Relaxed structures from a DFT study of P substituting for Al at the coincidence interface of NiAl(110) with Si-terminated 3C-SiC(111)

They can include metastable forms and reference structures, such as a clean host or a free molecule. Learned potentials proposed many of the starting structures, and made any amorphous part.

A periodic cell (Al59C56Ni60PSi56), relaxed in r2SCAN with the first 48 atoms held:
232
Lattice="0 8.0993 0 -14.3177 0 0 -0.8607 0.5559 22.5271" pbc="T T T"
Ni -14.124 4.299 0.047
Ni -2.781 4.528 0.047
Al -9.763 6.338 0.011
Al -7.002 6.496 0.005
Ni -11.021 0.296 0.065
Ni -5.818 0.423 0.099
Ni -11.247 4.211 0.06
Ni -5.642 4.622 0.052
Ni -8.423 0.362 0.175
Si -0.983 2.911 19.941
Si -4.018 3.498 19.939
Si -2.995 0.574 19.981
Si -6.059 1.154 20.046
Si -12.248 2.318 19.992
Si -7.07 4.089 19.998
Si -10.185 4.643 19.998
Si -13.252 5.197 19.985
Si -1.98 5.768 19.963
Si -5.034 6.35 19.972
Si -8.126 6.944 19.963
Si -11.228 7.547 19.997
Si -14.271 8.115 19.969
Si -9.154 1.729 20.083
C -5.705 2.917 20.533
C -12.92 6.954 20.512
C -13.958 1.771 20.632
C -2.678 2.324 20.575
C -11.867 4.051 20.627
C -14.94 4.632 20.563
C -3.672 5.217 20.558
C -6.752 5.821 20.614
C -9.829 6.373 20.64
C -1.64 7.537 20.566
C -7.776 0.564 20.729
C -10.888 1.192 20.685
C -8.787 3.513 20.653
C -4.682 8.102 20.661
Ni -14.864 0.825 22.399
Ni -3.714 1.017 22.411
Al -13.605 2.851 22.443
Al -10.721 2.905 22.385
Al -2.242 3.004 22.447
Ni -9.293 4.966 22.406
Al -13.447 6.874 22.447
Al -7.948 3.015 22.503
Al -5.167 3.062 22.468
Al -2.092 6.977 22.46
Al -5.022 7.127 22.519
Al -1.286 0.375 1.847
Al -12.701 0.329 1.907
Al -4.183 0.421 1.947
Ni -14.188 2.371 1.929
Ni -2.783 2.427 1.89
Ni -5.648 2.451 1.942
Ni -14.111 6.42 1.865
Ni -11.243 6.398 1.936
Ni -2.703 6.465 1.941
Ni -11.275 2.328 1.978
Ni -8.471 2.385 1.978
Al -12.702 4.377 1.986
Al -9.843 4.387 2.001
Al -7.053 4.442 2.002
Al -1.287 4.422 1.965
Al -4.186 4.461 1.998
Ni -8.423 6.46 2.037
Ni -5.602 6.502 2.028
Al -9.847 0.349 2.09
Al -7.036 0.402 2.108
Ni -14.175 0.391 3.892
Ni -2.717 0.356 3.911
Ni -11.331 0.384 4
Ni -5.578 0.358 4.029
Al -12.749 2.389 3.979
Al -9.868 2.4 4.044
Al -4.169 2.402 4.004
Al -1.32 2.39 3.959
Ni -14.162 4.407 3.982
Ni -11.305 4.399 4.025
Ni -8.451 4.426 4.044
Ni -5.603 4.445 4.009
Ni -2.725 4.44 3.99
Al -12.736 6.441 3.979
Al -9.892 6.431 4.048
Al -4.146 6.457 4.005
Al -1.254 6.456 3.95
Ni -8.445 0.368 4.098
Al -7.013 2.412 4.054
Al -7.023 6.442 4.066
Al -1.281 0.377 5.945
Al -12.784 0.378 5.993
Al -9.908 0.378 6.041
Al -4.133 0.372 5.998
Ni -14.19 2.422 5.996
Ni -11.337 2.393 6.024
Al -4.172 4.41 6.007
Al -1.284 4.422 5.971
Ni -14.167 6.43 6.028
Ni -2.695 6.43 6
Al -6.989 0.374 6.072
Ni -8.439 2.365 6.088
Ni -5.583 2.388 6.112
Ni -2.732 2.415 6.056
Al -12.725 4.436 6.052
Al -9.889 4.428 6.101
Al -7.048 4.406 6.106
Ni -5.593 6.432 6.059
Ni -11.341 6.468 6.056
Ni -8.459 6.466 6.076
Ni -2.687 0.293 7.96
Ni -14.213 0.446 8.009
Ni -11.372 0.437 8.03
Al -12.799 2.447 8.031
Al -9.922 2.383 8.04
Ni -14.232 4.415 8.002
Ni -2.704 4.454 7.957
Al -4.108 6.423 8.023
Ni -5.529 0.326 8.061
Ni -8.433 0.384 8.052
Al -4.114 2.363 8.141
Al -1.349 2.397 8.061
Ni -5.541 4.399 8.083
Al -7.012 6.419 8.091
Al -12.786 6.483 8.099
Al -9.915 6.519 8.06
Al -1.239 6.457 8.062
Al -7.009 2.406 8.171
Ni -8.587 4.426 8.317
Ni -11.276 4.467 8.264
Al -4.077 0.314 10.035
Al -12.777 0.439 10.016
Al -1.314 0.385 10.016
Al -4.094 4.379 10.02
Al -1.349 4.4 10.014
Al -12.876 4.487 10.032
Ni -5.446 6.419 10.026
Al -9.91 0.414 10.053
Al -7.012 0.351 10.068
Ni -8.664 2.418 10.121
Ni -14.313 2.473 10.062
Ni -11.466 2.472 10.052
Al -6.951 4.448 10.087
Ni -2.622 6.361 10.065
Ni -8.456 6.507 10.07
Ni -11.308 6.582 10.122
P -9.969 4.552 10.154
Ni -5.509 2.266 10.25
Ni -14.164 6.561 10.318
Ni -2.74 2.31 10.847
Si -12.189 2.273 12.313
Si -2.052 5.788 12.339
Si -5.115 6.342 12.332
Si -6.074 1.162 12.423
Si -9.138 1.717 12.384
Si -0.927 2.857 12.366
Si -13.291 5.235 12.421
Si -8.148 6.889 12.371
Si -11.202 7.429 12.397
Si -14.259 7.992 12.411
Si -3.017 0.542 12.478
Si -4.088 3.434 12.484
Si -7.128 4.031 12.488
Si -10.172 4.603 12.491
C -7.785 0.551 13.038
C -10.843 1.107 13.021
C -13.901 1.68 12.997
C -2.665 2.302 13.048
C -11.893 4.03 13.013
C -0.667 4.614 13.02
C -3.735 5.196 13.03
C -4.728 8.076 13.044
C -5.767 2.877 13.121
C -8.83 3.445 13.093
C -6.78 5.78 13.089
C -9.831 6.327 13.092
C -12.887 6.918 13.121
C -1.658 7.494 13.067
Si -7.791 0.559 14.944
Si -10.856 1.129 14.93
Si -13.92 1.708 14.914
Si -11.888 4.03 14.938
Si -0.65 4.613 14.921
Si -3.718 5.196 14.932
Si -4.729 8.079 14.945
Si -2.678 2.303 14.954
Si -5.759 2.876 14.999
Si -8.823 3.449 14.986
Si -6.774 5.779 14.962
Si -9.833 6.343 14.972
Si -12.897 6.921 14.982
Si -1.657 7.499 14.953
C -1.311 1.149 15.547
C -13.592 3.456 15.536
C -2.344 4.047 15.546
C -12.555 0.571 15.572
C -4.38 1.722 15.574
C -7.459 2.295 15.607
C -10.526 2.872 15.584
C -5.408 4.627 15.582
C -8.47 5.196 15.596
C -11.532 5.766 15.589
C -14.607 6.349 15.567
C -3.361 6.933 15.562
C -6.425 7.519 15.581
C -9.49 8.093 15.581
Si -1.318 1.155 17.444
Si -13.59 3.469 17.442
Si -2.338 4.055 17.437
Si -12.566 0.577 17.464
Si -4.383 1.728 17.473
Si -7.451 2.304 17.509
Si -10.52 2.882 17.491
Si -5.402 4.63 17.467
Si -8.468 5.197 17.479
Si -11.538 5.772 17.479
Si -14.605 6.357 17.461
Si -3.355 6.94 17.456
Si -6.421 7.525 17.471
Si -9.494 8.104 17.479
C -3.016 0.582 18.08
C -6.085 1.149 18.125
C -12.23 2.317 18.099
C -0.974 2.898 18.05
C -4.029 3.478 18.052
C -7.102 4.057 18.1
C -10.166 4.626 18.107
C -13.236 5.198 18.074
C -1.988 5.793 18.062
C -5.056 6.378 18.082
C -8.126 6.952 18.09
C -11.188 7.528 18.1
C -14.27 8.116 18.069
C -9.154 1.734 18.156

A periodic cell (Al59C56Ni60PSi56), relaxed in r2SCAN with the first 48 atoms held:
232
Lattice="0 8.0993 0 -14.3177 0 0 -0.8607 0.5559 22.5271" pbc="T T T"
Ni -14.124 4.299 0.047
Ni -2.781 4.528 0.047
Al -9.763 6.338 0.011
Al -7.002 6.496 0.005
Ni -11.021 0.296 0.065
Ni -5.818 0.423 0.099
Ni -11.247 4.211 0.06
Ni -5.642 4.622 0.052
Ni -8.423 0.362 0.175
Si -0.983 2.911 19.941
Si -4.018 3.498 19.939
Si -2.995 0.574 19.981
Si -6.059 1.154 20.046
Si -12.248 2.318 19.992
Si -7.07 4.089 19.998
Si -10.185 4.643 19.998
Si -13.252 5.197 19.985
Si -1.98 5.768 19.963
Si -5.034 6.35 19.972
Si -8.126 6.944 19.963
Si -11.228 7.547 19.997
Si -14.271 8.115 19.969
Si -9.154 1.729 20.083
C -5.705 2.917 20.533
C -12.92 6.954 20.512
C -13.958 1.771 20.632
C -2.678 2.324 20.575
C -11.867 4.051 20.627
C -14.94 4.632 20.563
C -3.672 5.217 20.558
C -6.752 5.821 20.614
C -9.829 6.373 20.64
C -1.64 7.537 20.566
C -7.776 0.564 20.729
C -10.888 1.192 20.685
C -8.787 3.513 20.653
C -4.682 8.102 20.661
Ni -14.864 0.825 22.399
Ni -3.714 1.017 22.411
Al -13.605 2.851 22.443
Al -10.721 2.905 22.385
Al -2.242 3.004 22.447
Ni -9.293 4.966 22.406
Al -13.447 6.874 22.447
Al -7.948 3.015 22.503
Al -5.167 3.062 22.468
Al -2.092 6.977 22.46
Al -5.022 7.127 22.519
Al -1.285 0.361 1.847
Al -12.698 0.312 1.911
Al -4.179 0.405 1.944
Ni -14.187 2.355 1.929
Ni -5.648 2.428 1.946
Ni -2.783 2.413 1.886
Ni -14.112 6.404 1.87
Ni -11.245 6.377 1.933
Ni -2.701 6.45 1.942
Ni -11.275 2.314 1.973
Ni -8.469 2.361 1.984
Al -12.705 4.359 1.984
Al -9.837 4.368 1.996
Al -7.047 4.422 2.005
Al -4.187 4.443 1.999
Al -1.291 4.405 1.965
Ni -8.422 6.437 2.033
Ni -5.601 6.486 2.031
Al -9.851 0.325 2.092
Al -7.039 0.378 2.108
Ni -2.715 0.319 3.91
Ni -14.178 0.352 3.893
Ni -5.57 0.324 4.017
Ni -11.327 0.351 4.014
Al -12.749 2.35 3.982
Al -9.871 2.364 4.045
Al -4.161 2.367 4.001
Al -1.322 2.352 3.956
Ni -14.169 4.371 3.975
Ni -11.302 4.361 4.003
Ni -8.449 4.386 4.042
Ni -5.596 4.406 4.026
Ni -2.731 4.402 3.998
Al -12.731 6.406 3.986
Al -4.14 6.418 4.001
Al -1.259 6.418 3.956
Ni -8.454 0.334 4.099
Al -7.015 2.376 4.051
Al -9.894 6.394 4.051
Al -7.026 6.405 4.065
Al -12.779 0.316 5.999
Al -4.121 0.316 5.997
Al -1.292 0.314 5.95
Ni -14.209 2.352 5.991
Ni -11.327 2.35 6.038
Al -12.746 4.375 6.009
Al -1.289 4.362 5.972
Ni -14.178 6.375 6.027
Ni -5.567 6.398 6.034
Ni -2.713 6.358 6.015
Al -9.915 0.321 6.056
Al -6.989 0.316 6.053
Ni -8.442 2.32 6.085
Ni -5.569 2.322 6.076
Ni -2.735 2.36 6.063
Al -4.192 4.348 6.051
Al -9.864 4.372 6.093
Al -7.02 4.356 6.105
Ni -11.327 6.394 6.092
Ni -8.467 6.425 6.082
Ni -2.697 0.199 7.977
Ni -8.456 0.293 8.044
Ni -14.226 0.351 8.009
Ni -11.356 0.353 8.04
Al -12.819 2.346 8.014
Ni -14.22 4.338 7.99
Ni -2.692 4.38 7.969
Al -4.134 6.318 8.049
Al -6.994 6.385 8.035
Ni -5.507 0.243 8.055
Al -6.994 2.248 8.102
Al -9.92 2.347 8.079
Al -4.11 2.288 8.135
Al -1.352 2.317 8.08
Ni -11.379 4.359 8.072
Al -12.78 6.407 8.104
Al -9.901 6.367 8.127
Al -1.242 6.375 8.063
Ni -8.356 4.314 8.303
Ni -5.662 4.275 8.28
Al -12.797 0.338 10.013
Al -1.325 0.301 10.031
Ni -11.519 2.346 10.028
Al -4.039 4.282 10.031
Al -1.306 4.337 10.015
Al -12.821 4.396 10.015
Al -9.885 0.29 10.056
Ni -8.541 2.231 10.063
Ni -14.3 2.389 10.086
Al -9.989 4.348 10.067
Ni -5.516 6.257 10.066
Ni -2.623 6.285 10.061
Ni -8.331 6.365 10.095
Al -6.999 8.339 10.063
Al -4.103 8.318 10.052
Ni -5.581 2.181 10.165
P -7.041 4.362 10.151
Ni -11.343 6.521 10.187
Ni -14.147 6.444 10.313
Ni -2.727 2.258 10.849
Si -9.12 1.741 12.349
Si -12.189 2.301 12.313
Si -2.044 5.797 12.336
Si -5.105 6.353 12.346
Si -6.082 1.175 12.398
Si -0.925 2.863 12.377
Si -13.286 5.246 12.421
Si -8.157 6.91 12.39
Si -11.194 7.451 12.413
Si -14.256 8.013 12.421
Si -3.015 0.549 12.483
Si -4.066 3.455 12.481
Si -7.128 4.078 12.489
Si -10.198 4.647 12.478
C -7.78 0.569 13.039
C -10.834 1.138 13.008
C -13.897 1.695 13.006
C -11.912 4.047 13.044
C -0.666 4.623 13.022
C -3.725 5.212 13.042
C -4.731 8.093 13.04
C -2.664 2.31 13.052
C -5.771 2.907 13.071
C -8.811 3.474 13.068
C -6.78 5.795 13.083
C -9.83 6.363 13.125
C -12.887 6.934 13.122
C -1.655 7.503 13.067
Si -7.791 0.573 14.942
Si -10.85 1.149 14.923
Si -13.918 1.721 14.921
Si -11.895 4.043 14.943
Si -0.647 4.621 14.925
Si -3.713 5.208 14.938
Si -4.731 8.09 14.942
Si -2.676 2.311 14.956
Si -5.763 2.893 14.978
Si -8.816 3.466 14.971
Si -6.775 5.789 14.963
Si -9.833 6.364 14.987
Si -12.895 6.934 14.985
Si -1.655 7.508 14.954
C -1.31 1.158 15.549
C -13.595 3.465 15.549
C -2.342 4.055 15.549
C -12.55 0.585 15.571
C -4.385 1.736 15.561
C -7.455 2.31 15.6
C -10.52 2.89 15.576
C -5.408 4.637 15.576
C -8.468 5.209 15.597
C -11.533 5.779 15.597
C -14.606 6.358 15.569
C -3.361 6.946 15.562
C -6.426 7.529 15.577
C -9.488 8.113 15.588
Si -1.318 1.161 17.445
Si -13.591 3.475 17.447
Si -2.337 4.06 17.439
Si -12.563 0.585 17.464
Si -4.386 1.736 17.467
Si -7.449 2.312 17.505
Si -10.516 2.891 17.487
Si -5.402 4.635 17.465
Si -8.467 5.204 17.48
Si -11.539 5.78 17.482
Si -14.604 6.363 17.462
Si -3.355 6.947 17.456
Si -6.421 7.531 17.469
Si -9.493 8.116 17.481
C -3.018 0.589 18.078
C -6.085 1.154 18.123
C -12.226 2.324 18.098
C -0.975 2.903 18.054
C -4.03 3.483 18.05
C -7.101 4.063 18.1
C -10.165 4.633 18.107
C -13.236 5.204 18.077
C -1.988 5.798 18.062
C -5.056 6.383 18.081
C -8.126 6.959 18.09
C -11.187 7.535 18.102
C -14.269 8.121 18.069
C -9.151 1.743 18.156

A periodic cell (Al59C56Ni60PSi56), relaxed in r2SCAN with the first 48 atoms held:
232
Lattice="0 8.0993 0 -14.3177 0 0 -0.8607 0.5559 22.5271" pbc="T T T"
Ni -14.124 4.299 0.047
Ni -2.781 4.528 0.047
Al -9.763 6.338 0.011
Al -7.002 6.496 0.005
Ni -11.021 0.296 0.065
Ni -5.818 0.423 0.099
Ni -11.247 4.211 0.06
Ni -5.642 4.622 0.052
Ni -8.423 0.362 0.175
Si -0.983 2.911 19.941
Si -4.018 3.498 19.939
Si -2.995 0.574 19.981
Si -6.059 1.154 20.046
Si -12.248 2.318 19.992
Si -7.07 4.089 19.998
Si -10.185 4.643 19.998
Si -13.252 5.197 19.985
Si -1.98 5.768 19.963
Si -5.034 6.35 19.972
Si -8.126 6.944 19.963
Si -11.228 7.547 19.997
Si -14.271 8.115 19.969
Si -9.154 1.729 20.083
C -5.705 2.917 20.533
C -12.92 6.954 20.512
C -13.958 1.771 20.632
C -2.678 2.324 20.575
C -11.867 4.051 20.627
C -14.94 4.632 20.563
C -3.672 5.217 20.558
C -6.752 5.821 20.614
C -9.829 6.373 20.64
C -1.64 7.537 20.566
C -7.776 0.564 20.729
C -10.888 1.192 20.685
C -8.787 3.513 20.653
C -4.682 8.102 20.661
Ni -14.864 0.825 22.399
Ni -3.714 1.017 22.411
Al -13.605 2.851 22.443
Al -10.721 2.905 22.385
Al -2.242 3.004 22.447
Ni -9.293 4.966 22.406
Al -13.447 6.874 22.447
Al -7.948 3.015 22.503
Al -5.167 3.062 22.468
Al -2.092 6.977 22.46
Al -5.022 7.127 22.519
Al -1.287 0.392 1.839
Al -12.699 0.348 1.906
Al -4.189 0.438 1.943
Ni -14.186 2.388 1.933
Ni -2.784 2.44 1.888
Ni -5.652 2.472 1.943
Ni -14.109 6.441 1.865
Ni -11.245 6.42 1.936
Ni -2.702 6.482 1.934
Ni -11.281 2.344 1.979
Ni -8.479 2.406 1.972
Al -12.706 4.397 1.991
Al -9.854 4.407 2.002
Al -1.285 4.439 1.967
Al -7.059 4.46 1.999
Al -4.183 4.48 1.998
Ni -8.431 6.476 2.034
Ni -5.612 6.518 2.027
Al -9.849 0.372 2.091
Al -7.046 0.425 2.109
Ni -14.179 0.426 3.875
Ni -2.715 0.4 3.896
Al -1.26 6.495 3.944
Ni -11.331 0.427 4.006
Ni -5.589 0.404 4.021
Al -12.753 2.432 3.984
Al -9.877 2.446 4.049
Al -4.171 2.447 3.997
Al -1.322 2.435 3.957
Ni -11.316 4.445 4.04
Ni -14.168 4.45 4.004
Ni -8.465 4.472 4.03
Ni -5.61 4.491 4
Ni -2.719 4.483 4.001
Al -12.739 6.481 3.976
Al -4.147 6.502 3.99
Ni -8.462 0.417 4.108
Al -7.029 2.456 4.057
Al -9.898 6.475 4.051
Al -7.039 6.49 4.066
Al -1.298 0.445 5.932
Al -12.79 0.448 5.981
Al -4.133 0.445 5.976
Ni -14.21 2.47 5.988
Ni -11.337 2.457 6.039
Ni -2.731 2.499 6.05
Al -4.174 4.48 5.997
Al -1.269 4.495 6.014
Ni -14.18 6.506 6.007
Ni -5.584 6.51 6.032
Ni -2.702 6.501 5.99
Al -9.911 0.447 6.061
Al -7.008 0.447 6.068
Ni -8.473 2.455 6.123
Ni -5.576 2.455 6.096
Al -12.756 4.505 6.068
Al -9.926 4.496 6.109
Al -7.036 4.474 6.062
Ni -11.35 6.539 6.053
Ni -8.486 6.524 6.094
Ni -2.709 0.414 7.949
Ni -5.524 0.408 8.03
Ni -14.249 0.544 7.989
Ni -11.356 0.534 8.021
Al -12.823 2.498 7.989
Ni -2.733 4.54 7.958
Al -4.116 6.515 8.013
Al -1.29 6.557 8.036
Ni -8.456 0.468 8.058
Al -9.948 2.54 8.143
Al -4.128 2.457 8.146
Al -1.355 2.514 8.06
Ni -8.453 4.503 8.118
Ni -5.556 4.493 8.058
Al -9.93 6.545 8.104
Al -7 6.52 8.059
Al -12.801 6.637 8.059
Al -6.988 2.47 8.15
Ni -14.183 4.561 8.186
Ni -11.5 4.568 8.305
Al -4.105 0.411 10.023
Al -1.334 0.524 9.996
Al -12.805 0.565 10.017
Al -4.145 4.468 10.024
Al -1.437 4.497 10.034
Ni -5.461 6.495 10.021
Ni -8.392 6.631 10.041
Al -6.974 0.43 10.052
Al -9.933 0.51 10.063
Ni -8.51 2.409 10.141
Ni -14.302 2.66 10.069
Ni -11.644 2.652 10.097
Al -7.007 4.542 10.057
Al -9.864 4.588 10.1
P -12.917 4.707 10.116
Ni -2.671 6.466 10.076
Ni -14.227 6.704 10.126
Ni -11.382 6.699 10.103
Ni -5.529 2.384 10.319
Ni -2.759 2.387 10.827
Si -2.052 5.78 12.335
Si -5.114 6.334 12.325
Si -6.073 1.144 12.44
Si -9.119 1.707 12.398
Si -12.181 2.241 12.358
Si -0.925 2.829 12.357
Si -8.156 6.872 12.362
Si -11.182 7.409 12.385
Si -14.254 7.964 12.382
Si -3.014 0.53 12.455
Si -4.09 3.426 12.484
Si -7.138 3.993 12.493
Si -10.172 4.58 12.504
Si -13.222 5.132 12.455
C -7.777 0.529 13.047
C -10.832 1.085 13.027
C -13.902 1.647 13.002
C -2.664 2.287 13.042
C -0.641 4.594 12.983
C -3.732 5.186 13.028
C -4.721 8.064 13.043
C -5.764 2.86 13.127
C -8.818 3.42 13.132
C -11.884 3.98 13.082
C -6.778 5.754 13.069
C -9.825 6.321 13.116
C -12.883 6.861 13.07
C -1.651 7.481 13.053
Si -10.845 1.113 14.935
Si -13.92 1.686 14.916
Si -2.675 2.291 14.948
Si -0.636 4.598 14.912
Si -3.715 5.187 14.929
Si -1.652 7.486 14.944
Si -4.723 8.068 14.944
Si -7.785 0.544 14.951
Si -5.755 2.863 15.006
Si -8.814 3.432 15.004
Si -11.88 4.004 14.97
Si -6.771 5.761 14.954
Si -9.827 6.336 14.98
Si -12.891 6.893 14.958
C -1.311 1.135 15.546
C -13.593 3.435 15.546
C -2.335 4.037 15.533
C -12.551 0.547 15.559
C -4.374 1.711 15.574
C -7.449 2.279 15.621
C -10.517 2.852 15.604
C -5.404 4.616 15.581
C -8.464 5.185 15.602
C -11.528 5.751 15.593
C -14.601 6.335 15.555
C -3.355 6.922 15.558
C -6.418 7.503 15.577
C -9.482 8.083 15.594
Si -1.317 1.146 17.443
Si -13.592 3.458 17.446
Si -2.333 4.049 17.432
Si -12.563 0.564 17.458
Si -4.379 1.72 17.473
Si -7.445 2.295 17.517
Si -10.515 2.871 17.501
Si -5.399 4.623 17.466
Si -8.464 5.191 17.482
Si -11.536 5.765 17.48
Si -14.601 6.348 17.455
Si -3.351 6.933 17.454
Si -6.416 7.516 17.47
Si -9.49 8.098 17.485
C -4.025 3.472 18.049
C -3.014 0.575 18.08
C -6.079 1.14 18.127
C -12.229 2.306 18.098
C -0.976 2.89 18.052
C -7.098 4.051 18.103
C -10.163 4.619 18.109
C -13.235 5.19 18.074
C -1.984 5.786 18.058
C -5.052 6.371 18.081
C -8.122 6.946 18.093
C -11.186 7.521 18.101
C -14.268 8.107 18.066
C -9.149 1.727 18.165

A periodic cell (Al59C56Ni60PSi56), relaxed in r2SCAN with the first 48 atoms held:
232
Lattice="0 8.0993 0 -14.3177 0 0 -0.8607 0.5559 22.5271" pbc="T T T"
Ni -14.124 4.299 0.047
Ni -2.781 4.528 0.047
Al -9.763 6.338 0.011
Al -7.002 6.496 0.005
Ni -11.021 0.296 0.065
Ni -5.818 0.423 0.099
Ni -11.247 4.211 0.06
Ni -5.642 4.622 0.052
Ni -8.423 0.362 0.175
Si -0.983 2.911 19.941
Si -4.018 3.498 19.939
Si -2.995 0.574 19.981
Si -6.059 1.154 20.046
Si -12.248 2.318 19.992
Si -7.07 4.089 19.998
Si -10.185 4.643 19.998
Si -13.252 5.197 19.985
Si -1.98 5.768 19.963
Si -5.034 6.35 19.972
Si -8.126 6.944 19.963
Si -11.228 7.547 19.997
Si -14.271 8.115 19.969
Si -9.154 1.729 20.083
C -5.705 2.917 20.533
C -12.92 6.954 20.512
C -13.958 1.771 20.632
C -2.678 2.324 20.575
C -11.867 4.051 20.627
C -14.94 4.632 20.563
C -3.672 5.217 20.558
C -6.752 5.821 20.614
C -9.829 6.373 20.64
C -1.64 7.537 20.566
C -7.776 0.564 20.729
C -10.888 1.192 20.685
C -8.787 3.513 20.653
C -4.682 8.102 20.661
Ni -14.864 0.825 22.399
Ni -3.714 1.017 22.411
Al -13.605 2.851 22.443
Al -10.721 2.905 22.385
Al -2.242 3.004 22.447
Ni -9.293 4.966 22.406
Al -13.447 6.874 22.447
Al -7.948 3.015 22.503
Al -5.167 3.062 22.468
Al -2.092 6.977 22.46
Al -5.022 7.127 22.519
Al -1.279 0.309 1.842
Al -12.688 0.259 1.903
Ni -14.185 2.306 1.925
Ni -2.777 2.352 1.891
Ni -11.241 6.316 1.929
Ni -14.108 6.356 1.863
Al -4.172 0.348 1.95
Ni -11.256 2.261 1.97
Ni -8.449 2.303 1.99
Ni -5.636 2.367 1.953
Al -12.706 4.294 1.986
Al -9.82 4.307 1.986
Al -1.285 4.345 1.967
Al -7.021 4.36 2.008
Al -4.177 4.379 2.003
Ni -8.397 6.372 2.023
Ni -5.58 6.433 2.033
Ni -2.698 6.394 1.952
Al -9.832 0.252 2.087
Al -7.021 0.307 2.115
Ni -14.167 0.207 3.881
Ni -2.696 0.188 3.913
Al -1.245 6.28 3.949
Ni -11.307 0.202 3.991
Ni -5.545 0.18 4.047
Al -12.744 2.206 3.972
Al -9.852 2.214 4.038
Al -4.139 2.232 4.007
Al -1.291 2.215 3.964
Ni -14.172 4.239 4
Ni -11.281 4.215 3.989
Ni -8.418 4.23 4.023
Ni -5.56 4.259 4.047
Ni -2.706 4.254 4.016
Al -12.715 6.262 3.969
Al -9.859 6.25 4.042
Al -4.12 6.276 4.011
Ni -8.422 0.19 4.104
Al -6.982 2.233 4.06
Al -7 6.258 4.068
Ni -14.178 2.142 6.036
Ni -11.327 2.125 6.017
Ni -2.69 2.126 6.041
Al -12.717 4.149 5.983
Al -1.306 4.13 6.033
Al -9.852 4.16 6.041
Ni -14.165 6.121 6.006
Ni -2.668 6.181 5.988
Al -12.752 8.194 5.964
Al -9.883 8.197 6.043
Al -4.078 8.199 6.018
Al -1.25 8.202 5.954
Ni -8.411 2.118 6.07
Ni -5.518 2.099 6.089
Al -6.958 4.145 6.106
Al -4.12 4.134 6.092
Ni -11.306 6.169 6.057
Ni -8.412 6.182 6.109
Ni -5.538 6.194 6.052
Al -6.973 8.202 6.069
Al -9.907 2.069 8.031
Ni -14.137 4.086 7.962
Ni -11.334 4.058 8.018
Al -1.237 6.029 8.046
Al -4.06 6.082 8.015
Ni -14.147 8.025 7.955
Ni -2.601 8.038 8.031
Ni -8.429 8.149 8.043
Ni -5.512 8.073 8.04
Ni -11.343 8.184 8.009
Al -4.07 1.943 8.115
Al -12.8 2.035 8.073
Al -1.224 1.984 8.105
Al -6.99 2.052 8.095
Ni -8.46 4.08 8.096
Al -12.691 6.093 8.078
Al -9.889 6.121 8.112
Al -6.956 6.066 8.124
Ni -5.416 3.994 8.314
Ni -2.727 3.96 8.262
Ni -8.581 1.984 10.033
Ni -11.413 2.057 10.047
Al -1.111 3.91 10.044
Al -12.72 4.012 10.02
Al -9.909 4.068 10.028
Al -1.194 7.979 10.043
Al -12.738 8.072 10.007
Al -9.887 8.118 10.019
Ni -5.599 1.862 10.075
Al -7.062 4.022 10.075
P -4.09 3.986 10.148
Ni -14.057 5.944 10.108
Ni -2.57 5.871 10.08
Ni -5.358 5.99 10.083
Ni -8.414 6.181 10.142
Al -6.962 8.046 10.061
Al -4.07 7.993 10.064
Ni -2.621 1.828 10.181
Ni -11.268 6.163 10.306
Ni -14.077 1.878 10.842
Si -9.153 1.79 12.326
Si -2.065 5.85 12.345
Si -3.046 0.662 12.4
Si -6.091 1.23 12.361
Si -12.202 2.361 12.36
Si -13.322 5.292 12.363
Si -5.128 6.402 12.38
Si -8.165 6.939 12.405
Si -11.219 7.49 12.418
Si -1.031 2.954 12.49
Si -4.102 3.569 12.479
Si -7.163 4.121 12.49
Si -10.236 4.717 12.453
Si -14.294 8.142 12.462
C -7.8 0.62 13.015
C -10.863 1.178 13.006
C -13.94 1.8 13.047
C -11.942 4.109 13.04
C -1.689 7.586 13.034
C -4.745 8.153 13.03
C -2.738 2.397 13.058
C -5.775 2.956 13.072
C -8.869 3.521 13.072
C -0.688 4.704 13.051
C -3.744 5.284 13.071
C -6.799 5.846 13.116
C -9.851 6.414 13.13
C -12.935 6.998 13.077
Si -7.806 0.615 14.927
Si -10.871 1.189 14.927
Si -11.916 4.087 14.945
Si -0.665 4.677 14.944
Si -1.681 7.56 14.936
Si -4.746 8.136 14.932
Si -13.944 1.78 14.953
Si -2.719 2.362 14.966
Si -5.774 2.932 14.97
Si -8.848 3.505 14.963
Si -3.73 5.257 14.953
Si -6.791 5.83 14.977
Si -9.849 6.403 14.992
Si -12.925 6.98 14.965
C -1.336 1.205 15.546
C -12.575 0.626 15.566
C -4.409 1.771 15.577
C -7.475 2.35 15.586
C -10.547 2.927 15.581
C -13.612 3.515 15.563
C -2.359 4.1 15.561
C -5.423 4.673 15.585
C -8.489 5.243 15.601
C -11.558 5.824 15.585
C -14.627 6.413 15.566
C -3.376 6.993 15.563
C -6.441 7.571 15.578
C -9.504 8.152 15.584
Si -1.333 1.186 17.446
Si -2.348 4.086 17.445
Si -12.575 0.608 17.464
Si -4.4 1.757 17.473
Si -7.46 2.335 17.497
Si -10.53 2.913 17.488
Si -13.602 3.502 17.456
Si -5.412 4.656 17.468
Si -8.479 5.225 17.481
Si -11.553 5.806 17.477
Si -14.617 6.393 17.462
Si -3.365 6.975 17.456
Si -6.431 7.556 17.468
Si -9.502 8.139 17.479
C -3.028 0.611 18.082
C -6.097 1.175 18.126
C -12.238 2.343 18.1
C -0.985 2.924 18.056
C -4.039 3.503 18.054
C -7.111 4.082 18.1
C -10.178 4.653 18.105
C -13.247 5.229 18.077
C -1.996 5.822 18.064
C -5.065 6.404 18.081
C -8.135 6.978 18.09
C -11.197 7.556 18.098
C -14.28 8.145 18.07
C -9.16 1.764 18.154
